Relaxed structures: Fm-3m ThN(111) on Fm-3m PbF2(111)

4 cells of ThN(111) on 3 of PbF2(111), with [1-10] along [1-21]; the film is strained by −1.1% and −1.1% in the plane and +1.1% along its normal. The learned potential PET-MAD placed the film on the substrate, for up to three pairs of terminations. DFT then relaxed up to 6 Å on each side of the interface, with the rest of the substrate held and the rest of the film rigid, and the same atoms of each slab alone.

The interface (36 F, 16 N, 18 Pb and 16 Th atoms), relaxed in r2SCAN+rVV10:
86
Lattice="0 7.2183 0 -6.2512 -3.6092 0 0 0 44.8" pbc="T T F"
F -4.169 0.006 6.749
F -0.001 0.006 6.749
F -2.085 3.616 6.749
Pb -4.174 -2.401 7.412
Pb -2.09 1.208 7.412
Pb -0.007 4.817 7.412
F -2.085 -1.197 8.338
F -4.168 2.412 8.338
F -0.001 2.412 8.338
F -4.166 -2.403 9.873
F -6.25 1.206 9.873
F -2.082 1.206 9.873
Pb -2.087 -1.2 10.799
Pb -4.171 2.409 10.799
Pb -0.003 2.409 10.799
F -4.168 0 11.669
F 0 0 11.669
F -2.084 3.609 11.669
F -2.084 -1.203 13.37
F -4.168 2.406 13.37
F 0 2.406 13.37
Pb -4.168 0 14.221
Pb 0 0 14.221
Pb -2.084 3.609 14.221
F -4.168 -2.406 15.071
F -2.084 1.203 15.071
F 0 4.812 15.071
F -4.168 0 16.773
F 0 0 16.773
F -2.084 3.609 16.773
Pb -4.168 -2.406 17.623
Pb -2.084 1.203 17.623
Pb 0 4.812 17.623
F -2.084 -1.203 18.474
F -4.168 2.406 18.474
F 0 2.406 18.474
F -4.168 -2.406 20.175
F -2.084 1.203 20.175
F 0 4.812 20.175
Pb -0.096 2.453 20.969
Pb -2.059 6.029 21.011
Pb -4.068 2.488 21.093
F -2.05 3.689 21.621
F -6.21 3.542 21.818
F -4.241 -0.072 21.896
F -1.987 1.069 23.14
F -4.372 2.651 23.625
Pb -6.107 -3 24.119
Pb -3.949 0.384 24.198
Pb -1.703 5.659 25.454
F -5.956 -0.211 25.666
F -1.143 1.609 26.747
F -4.87 1.805 26.918
F -4.894 -2.278 26.952
Th -6.152 -0.193 27.876
Th -2.929 1.543 28.211
Th -6.212 3.394 28.168
Th -2.957 5.204 28.329
N -4.211 -0.172 29.467
N -0.831 1.618 29.536
N -4.157 3.304 29.487
N -0.796 5.154 29.52
Th -5.108 -2.02 31.101
Th -1.963 -0.226 31.124
Th -5.1 1.564 31.098
Th -1.944 3.371 31.085
N -6.126 -0.224 32.653
N -3.027 1.584 32.674
N -6.117 3.371 32.667
N -3.02 5.181 32.679
Th -4.056 -0.231 34.12
Th -0.93 1.573 34.12
Th -4.056 3.378 34.12
Th -0.93 5.183 34.12
N -5.094 -2.031 35.392
N -1.968 -0.227 35.392
N -5.094 1.578 35.392
N -1.968 3.382 35.392
Th -6.14 -0.233 37.266
Th -3.014 1.572 37.266
Th -6.14 3.376 37.266
Th -3.014 5.181 37.266
N -4.06 -0.231 38.066
N -0.934 1.573 38.066
N -4.06 3.378 38.066
N -0.934 5.182 38.066

The strained slab of Fm-3m ThN(111) alone (16 N and 16 Th atoms), relaxed in r2SCAN+rVV10:
32
Lattice="0 7.2183 0 -6.2512 -3.6092 0 0 0 23.04" pbc="T T F"
Th -6.103 -0.215 6.545
Th -2.977 1.59 6.545
Th -6.103 3.395 6.545
Th -2.977 5.199 6.545
N -4.015 -0.207 7.955
N -0.889 1.597 7.956
N -4.014 3.401 7.955
N -0.888 5.206 7.955
Th -5.056 -2.011 9.463
Th -1.931 -0.206 9.463
Th -5.056 1.598 9.463
Th -1.931 3.403 9.463
N -6.097 -0.207 11.005
N -2.971 1.598 11.005
N -6.097 3.403 11.005
N -2.971 5.207 11.005
Th -4.016 -0.208 12.489
Th -0.89 1.596 12.489
Th -4.016 3.401 12.489
Th -0.89 5.205 12.489
N -5.053 -2.009 13.761
N -1.928 -0.204 13.761
N -5.053 1.6 13.761
N -1.928 3.405 13.761
Th -6.1 -0.21 15.635
Th -2.974 1.595 15.635
Th -6.1 3.399 15.635
Th -2.974 5.204 15.635
N -4.02 -0.209 16.434
N -0.894 1.596 16.434
N -4.02 3.4 16.434
N -0.894 5.205 16.434
